Relaxed structures from a DFT study of Ti(CH2)Cl3 adsorbed on N/Ti-terminated TiN(100)

They can include metastable forms and reference structures, such as a clean host or a free molecule. Learned potentials proposed many of the starting structures, and made any amorphous part.

A slab (CCl3H2N48Ti49), relaxed in rev-vdW-DF2 with the first 48 atoms held:
103
Lattice="10.7848 0 0 -4.148 9.9552 0 0 0 22.5" pbc="T T F"
N 0.01 0 6
Ti 2.084 0.415 6
N 4.158 0.83 6
Ti 6.232 1.244 6
N 8.306 1.659 6
Ti -0.405 2.074 6
N 1.669 2.489 6
Ti 3.743 2.904 6
N 5.817 3.318 6
Ti 7.891 3.733 6
N -0.82 4.148 6
Ti 1.254 4.563 6
N 3.328 4.978 6
Ti 5.402 5.392 6
N 7.476 5.807 6
Ti -1.234 6.222 6
N 0.84 6.637 6
Ti 2.914 7.052 6
N 4.988 7.466 6
Ti 7.062 7.881 6
N -1.649 8.296 6
Ti 0.425 8.711 6
N 2.499 9.126 6
Ti 4.573 9.54 6
Ti 0.01 0 8.115
N 2.084 0.415 8.115
Ti 4.158 0.83 8.115
N 6.232 1.244 8.115
Ti 8.306 1.659 8.115
N -0.405 2.074 8.115
Ti 1.669 2.489 8.115
N 3.743 2.904 8.115
Ti 5.817 3.318 8.115
N 7.891 3.733 8.115
Ti -0.82 4.148 8.115
N 1.254 4.563 8.115
Ti 3.328 4.978 8.115
N 5.402 5.392 8.115
Ti 7.476 5.807 8.115
N -1.234 6.222 8.115
Ti 0.84 6.637 8.115
N 2.914 7.052 8.115
Ti 4.988 7.466 8.115
N 7.062 7.881 8.115
Ti -1.649 8.296 8.115
N 0.425 8.711 8.115
Ti 2.499 9.126 8.115
N 4.573 9.54 8.115
Ti 2.086 0.389 10.219
N 4.159 0.826 10.241
Ti 6.233 1.245 10.216
N 8.305 1.661 10.241
Ti -0.408 2.097 10.221
N 1.669 2.492 10.24
Ti 3.737 2.912 10.21
N 5.82 3.319 10.241
Ti 7.908 3.759 10.225
Ti 1.221 4.594 10.224
N 3.327 4.979 10.242
Ti 5.427 5.399 10.222
Ti 2.885 7.043 10.219
N 4.988 7.466 10.241
Ti 7.095 7.859 10.224
Ti 0.41 8.675 10.224
N 2.497 9.125 10.243
Ti 4.58 9.535 10.21
N -4.137 9.953 10.239
N -0.821 4.156 10.259
N 7.486 5.809 10.265
N 0.832 6.636 10.26
N -1.646 8.288 10.258
Ti -1.232 6.223 10.389
Ti 10.78 0.005 12.225
Ti 4.171 0.844 12.228
Ti 8.293 1.646 12.23
Ti 1.685 2.482 12.223
Ti 5.812 3.303 12.232
Ti 3.342 4.969 12.23
Ti 4.975 7.479 12.228
Ti 2.504 9.139 12.234
N 2.079 0.446 12.335
N -0.401 2.042 12.335
N 7.875 3.707 12.334
N 1.279 4.546 12.329
N 5.373 5.384 12.342
N 7.041 7.895 12.329
N 0.443 8.739 12.332
N 6.232 1.243 12.379
N 3.744 2.903 12.374
Ti -0.806 4.074 12.362
Ti 7.394 5.79 12.374
Ti 0.917 6.652 12.435
N 2.942 7.059 12.36
Ti -1.66 8.369 12.363
N 4.572 9.541 12.373
N -1.23 6.222 12.477
Ti -1.162 6.235 14.443
C 0.805 6.63 14.649
Cl -0.759 3.922 14.864
Cl 7.229 5.76 14.887
Cl -1.677 8.528 14.862
H 1.461 5.833 15.036
H 1.102 7.615 15.043

A slab (CCl3H2N48Ti49, net moment 0.2 μB), relaxed in rev-vdW-DF2 with the first 48 atoms held:
103
Lattice="10.7848 0 0 -4.148 9.9552 0 0 0 22.5" pbc="T T F"
N 0.01 0 6
Ti 2.084 0.415 6
N 4.158 0.83 6
Ti 6.232 1.244 6
N 8.306 1.659 6
Ti -0.405 2.074 6
N 1.669 2.489 6
Ti 3.743 2.904 6
N 5.817 3.318 6
Ti 7.891 3.733 6
N -0.82 4.148 6
Ti 1.254 4.563 6
N 3.328 4.978 6
Ti 5.402 5.392 6
N 7.476 5.807 6
Ti -1.234 6.222 6
N 0.84 6.637 6
Ti 2.914 7.052 6
N 4.988 7.466 6
Ti 7.062 7.881 6
N -1.649 8.296 6
Ti 0.425 8.711 6
N 2.499 9.126 6
Ti 4.573 9.54 6
Ti 0.01 0 8.115
N 2.084 0.415 8.115
Ti 4.158 0.83 8.115
N 6.232 1.244 8.115
Ti 8.306 1.659 8.115
N -0.405 2.074 8.115
Ti 1.669 2.489 8.115
N 3.743 2.904 8.115
Ti 5.817 3.318 8.115
N 7.891 3.733 8.115
Ti -0.82 4.148 8.115
N 1.254 4.563 8.115
Ti 3.328 4.978 8.115
N 5.402 5.392 8.115
Ti 7.476 5.807 8.115
N -1.234 6.222 8.115
Ti 0.84 6.637 8.115
N 2.914 7.052 8.115
Ti 4.988 7.466 8.115
N 7.062 7.881 8.115
Ti -1.649 8.296 8.115
N 0.425 8.711 8.115
Ti 2.499 9.126 8.115
N 4.573 9.54 8.115
N 0.012 0 10.234
Ti 2.109 0.398 10.215
Ti 6.226 1.228 10.242
N 8.301 1.656 10.239
Ti -0.416 2.072 10.215
N 1.664 2.495 10.235
Ti 3.755 2.882 10.222
N 5.82 3.31 10.243
Ti 7.889 3.721 10.226
N -0.818 4.155 10.24
Ti 1.251 4.593 10.214
N 3.328 4.975 10.232
Ti 5.404 5.374 10.216
N 7.483 5.807 10.237
Ti -1.214 6.247 10.216
Ti 2.886 7.057 10.198
N 4.995 7.46 10.233
Ti 7.094 7.889 10.209
Ti 4.557 9.545 10.208
N 4.158 0.827 10.255
N 0.84 6.647 10.264
N -1.642 8.298 10.255
N 2.492 9.122 10.253
Ti 0.414 8.716 10.381
Ti 8.379 1.704 12.241
Ti 1.621 2.521 12.221
Ti 5.817 3.397 12.239
Ti -0.827 4.156 12.229
Ti 3.332 4.984 12.219
Ti 7.486 5.8 12.226
Ti 5.022 7.438 12.21
Ti -4.135 9.954 12.218
N 2.038 0.432 12.322
Ti 4.005 0.923 12.333
N 3.732 2.953 12.334
N -1.236 6.205 12.345
N 2.948 7.048 12.332
N 7.038 7.871 12.332
Ti 2.59 9.036 12.299
N 4.601 9.519 12.32
N -0.402 2.079 12.39
N 7.892 3.736 12.394
N 1.255 4.554 12.357
N 5.409 5.395 12.385
Ti 0.856 6.577 12.355
Ti -1.705 8.264 12.367
N 0.429 8.756 12.435
N 6.266 1.26 12.553
C 6.57 0.649 13.873
H 7.657 0.638 14.15
Ti 0.419 8.921 14.359
H 6.048 1.143 14.699
Cl 3.719 1.137 14.899
Cl 1.23 6.78 14.937
Cl -1.81 8.166 14.865
